Relaxed structures: In0.5625Ga0.4375As0.0625Sb0.9375/In0.375Al0.625As0.625Sb0.375 on In0.125Al0.875Sb(001)

Each layer is strained to the substrate's lattice, and an alloy is one quasirandom cell.

A superlattice of the two layers (Al15As15Ga10In23Sb33), relaxed in r2SCAN:
96
Lattice="8.7823 0 0 0 8.7823 0 0 0 36.5641" pbc="T T T"
In 0.02 4.422 0.695
In 8.759 8.765 0.723
Ga 4.367 4.506 0.835
Ga 4.403 8.684 0.807
Sb 2.249 4.418 2.348
Sb 6.527 4.486 2.334
Sb 2.271 8.771 2.33
Sb 6.499 8.686 2.421
In 2.245 2.203 4.006
In 6.532 2.241 4.002
Ga 6.546 6.536 3.984
In 2.201 6.595 4.046
Sb 0.005 2.221 5.645
Sb 4.482 6.479 5.644
Sb 8.657 6.569 5.561
Sb 4.379 2.327 5.776
In 4.431 8.753 7.238
In 8.726 8.755 7.269
In 0.061 4.429 7.353
Ga 4.337 4.448 7.351
As 2.309 4.499 8.803
Sb 6.482 4.394 8.919
Sb 2.208 8.676 8.878
Sb 6.558 0.005 9.008
In 2.253 2.307 10.338
Ga 2.26 6.469 10.33
Ga 6.527 2.22 10.445
Ga 6.544 6.566 10.438
Sb 0.032 6.526 11.783
Sb 8.703 2.231 11.893
Sb 4.378 6.565 11.971
Sb 4.467 2.195 12.076
Ga 4.437 4.413 13.524
Ga 4.392 8.738 13.533
In 8.777 8.731 13.492
In 8.725 4.422 13.587
Sb 2.308 4.379 15.042
Sb 6.498 8.662 15.144
Sb 2.278 8.781 15.098
Sb 6.457 4.481 15.206
In 2.251 2.224 16.778
In 6.522 2.163 16.771
In 2.254 6.546 16.758
Ga 6.496 6.587 16.79
Sb 8.687 6.481 18.261
Sb 8.778 2.272 18.399
Sb 4.455 6.574 18.479
Sb 4.386 2.192 18.562
Al 8.69 4.425 19.942
In 0.041 8.715 19.913
Al 4.473 4.402 20.044
Al 4.358 8.757 20.005
As 6.616 4.413 21.309
Sb 2.152 4.422 21.47
Sb 6.53 8.761 21.475
Sb 2.254 8.733 21.633
In 6.657 2.341 22.933
Al 2.095 2.235 23.023
In 6.584 6.44 23.005
Al 2.196 6.521 23.136
As 0.058 2.23 24.426
As 0.063 6.548 24.432
Sb 4.324 2.321 24.486
As 4.327 6.423 24.457
In 4.467 8.657 25.877
In 8.713 8.779 25.881
In 0.025 4.394 25.975
Al 4.385 4.503 25.999
As 2.325 4.432 27.382
As 6.477 4.422 27.353
Sb 2.209 8.764 27.504
As 6.577 8.751 27.458
Al 6.462 2.228 28.632
Al 2.346 2.361 28.735
Al 6.563 6.548 28.718
Al 2.225 6.438 28.82
Sb 8.77 2.333 30.003
As 8.764 6.427 29.97
As 4.427 2.245 30.096
As 4.415 6.553 30.086
Al 4.369 0 31.317
In 0.065 8.662 31.381
Al 4.489 4.412 31.453
Al 8.687 4.517 31.528
As 6.568 4.452 32.818
Sb 6.499 8.767 32.838
Sb 2.22 4.43 32.953
Sb 2.323 8.763 33.017
In 6.633 2.309 34.348
Al 2.137 2.221 34.464
In 6.507 6.518 34.464
Al 2.259 6.576 34.552
As 0.059 2.204 35.798
As 0.075 6.595 35.755
Sb 4.344 2.224 35.989
As 4.308 6.574 36.001
